Relaxed crystal structures

NdY2Ta3O12 (C2/c), relaxed in r2SCAN:
{"group": "I2/a", "cell": {"a": 16.196, "b": 11.083, "c": 5.082, "beta": 95.6}, "sites": [["Nd", "4e", 0.25, 0.8831, 0], ["Y", "8f", 0.0833, 0.1187, 0.0025], ["Ta", "4e", 0.25, 0.3475, 0], ["Ta", "8f", 0.0801, 0.6482, 0.0013], ["O", "8f", -0.0005, 0.7183, 0.216], ["O", "8f", 0.3404, 0.7192, 0.214], ["O", "8f", 0.6707, 0.7176, 0.2284], ["O", "8f", 0.3037, 0.4557, 0.2411], ["O", "8f", 0.6317, 0.4613, 0.2413], ["O", "8f", 0.9698, 0.4582, 0.2502]]}

NdSm2Ta3O12 (C2/c), relaxed in r2SCAN:
{"group": "I2/a", "cell": {"a": 16.427, "b": 11.214, "c": 5.114, "beta": 95.59}, "sites": [["Nd", "4e", 0.25, 0.8824, 0], ["Sm", "8f", 0.0833, 0.1184, 0.0013], ["Ta", "4e", 0.25, 0.3481, 0], ["Ta", "8f", 0.0821, 0.65, 0.0003], ["O", "8f", 0.0028, 0.7184, 0.2149], ["O", "8f", 0.3391, 0.7188, 0.215], ["O", "8f", 0.6713, 0.7184, 0.2206], ["O", "8f", 0.3013, 0.4559, 0.2401], ["O", "8f", 0.6326, 0.458, 0.2405], ["O", "8f", 0.9678, 0.4569, 0.244]]}

NdTaO4 (C2/c), relaxed in r2SCAN0:
{"group": "I2/a", "cell": {"a": 5.507, "b": 11.231, "c": 5.107, "beta": 95.62}, "sites": [["Nd", "4e", 0.25, 0.1178, 0], ["Ta", "4e", 0.25, 0.6516, 0], ["O", "8f", 0.0163, 0.7187, 0.2169], ["O", "8f", 0.8995, 0.4556, 0.2389]]}

NdYAl2O6 (P21/m), relaxed in r2SCAN:
{"group": "P2_1/m", "cell": {"a": 5.303, "b": 7.464, "c": 5.267, "beta": 90.54}, "sites": [["Y", "2e", 0.0393, 0.25, 0.992], ["Nd", "2e", 0.5308, 0.25, 0.5077], ["Al", "2c", 0, 0, 0.5], ["Al", "2b", 0.5, 0, 0], ["O", "2e", 0.4759, 0.25, 0.063], ["O", "2e", 0.998, 0.25, 0.4225], ["O", "4f", 0.2792, 0.0335, 0.7211], ["O", "4f", 0.7855, 0.0414, 0.7846]]}

NdThGeTaO8 (I-4), relaxed in r2SCAN:
{"group": "I-4", "cell": {"a": 5.25, "c": 11.448}, "sites": [["Ta", "2a", 0, 0, 0], ["Nd", "2b", 0, 0, 0.5], ["Ge", "2c", 0, 0.5, 0.25], ["Th", "2d", 0, 0.5, 0.75], ["O", "8g", 0.2627, 0.1563, 0.0838], ["O", "8g", 0.7658, 0.3319, 0.1674]]}

NdThGeTaO8 (C2), relaxed in r2SCAN:
{"group": "I2", "cell": {"a": 5.387, "b": 11.415, "c": 5.112, "beta": 92.7}, "sites": [["Ta", "2a", 0, 0.642, 0], ["Nd", "2a", 0, 0.1151, 0], ["Ge", "2b", 0.5, 0.3635, 0], ["Th", "2b", 0.5, 0.8745, 0], ["O", "4c", 0.7253, 0.7065, 0.1689], ["O", "4c", 0.8544, 0.5401, 0.7494], ["O", "4c", 0.2143, 0.782, 0.3117], ["O", "4c", 0.1602, 0.9483, 0.7432]]}

NdHfGeTaO8 (C2), relaxed in r2SCAN:
{"group": "I2", "cell": {"a": 5.218, "b": 10.767, "c": 5.014, "beta": 93.55}, "sites": [["Ta", "2a", 0, 0.642, 0], ["Nd", "2a", 0, 0.1139, 0], ["Ge", "2b", 0.5, 0.3627, 0], ["Hf", "2b", 0.5, 0.8747, 0], ["O", "4c", 0.7129, 0.7125, 0.161], ["O", "4c", 0.863, 0.5283, 0.739], ["O", "4c", 0.2167, 0.7823, 0.2947], ["O", "4c", 0.1822, 0.9459, 0.7483]]}

NdThTaSiO8 (C2), relaxed in r2SCAN:
{"group": "I2", "cell": {"a": 5.398, "b": 11.419, "c": 4.971, "beta": 92.99}, "sites": [["Ta", "2a", 0, 0.642, 0], ["Nd", "2a", 0, 0.1055, 0], ["Si", "2b", 0.5, 0.3571, 0], ["Th", "2b", 0.5, 0.8692, 0], ["O", "4c", 0.7144, 0.699, 0.1641], ["O", "4c", 0.8609, 0.5361, 0.7452], ["O", "4c", 0.1949, 0.7792, 0.3186], ["O", "4c", 0.1534, 0.936, 0.7293]]}

NdSm2Ta3O12 (P2/c), relaxed in r2SCAN:
{"group": "P2/a", "cell": {"a": 5.405, "b": 5.568, "c": 15.653, "beta": 96.77}, "sites": [["Nd", "2e", 0.25, 0.7637, 0], ["Sm", "4g", 0.25, 0.7656, 0.3343], ["Ta", "2f", 0.25, 0.3113, 0.5], ["Ta", "4g", 0.2502, 0.3116, 0.1686], ["O", "4g", 0.4904, 0.439, 0.093], ["O", "4g", 0.4911, 0.4379, 0.4245], ["O", "4g", 0.4913, 0.438, 0.756], ["O", "4g", 0.1104, 0.0913, 0.0867], ["O", "4g", 0.107, 0.0906, 0.4187], ["O", "4g", 0.1068, 0.0905, 0.7502]]}

NdSm2Ta3O12 (P21/c), relaxed in r2SCAN:
{"group": "P2_1/c", "cell": {"a": 7.596, "b": 16.332, "c": 7.673, "beta": 99.56}, "sites": [["Nd", "4e", 0.3519, 0.2587, 0.1017], ["Sm", "4e", 0.3455, 0.5935, 0.1037], ["Sm", "4e", 0.3537, 0.9255, 0.1049], ["Ta", "4e", 0.1672, 0.0885, 0.3083], ["Ta", "4e", 0.1665, 0.4242, 0.3081], ["Ta", "4e", 0.1613, 0.7563, 0.3071], ["O", "4e", 0.17, 0.0472, 0.0585], ["O", "4e", 0.1683, 0.3828, 0.058], ["O", "4e", 0.1635, 0.7145, 0.0575], ["O", "4e", 0.0647, 0.1976, 0.2003], ["O", "4e", 0.061, 0.5314, 0.1991], ["O", "4e", 0.056, 0.8639, 0.196], ["O", "4e", 0.3879, 0.1602, 0.3307], ["O", "4e", 0.3859, 0.4973, 0.3297], ["O", "4e", 0.3797, 0.8288, 0.3298], ["O", "4e", 0.3276, -0.0001, 0.3733], ["O", "4e", 0.3364, 0.338, 0.3717], ["O", "4e", 0.3259, 0.6689, 0.373]]}
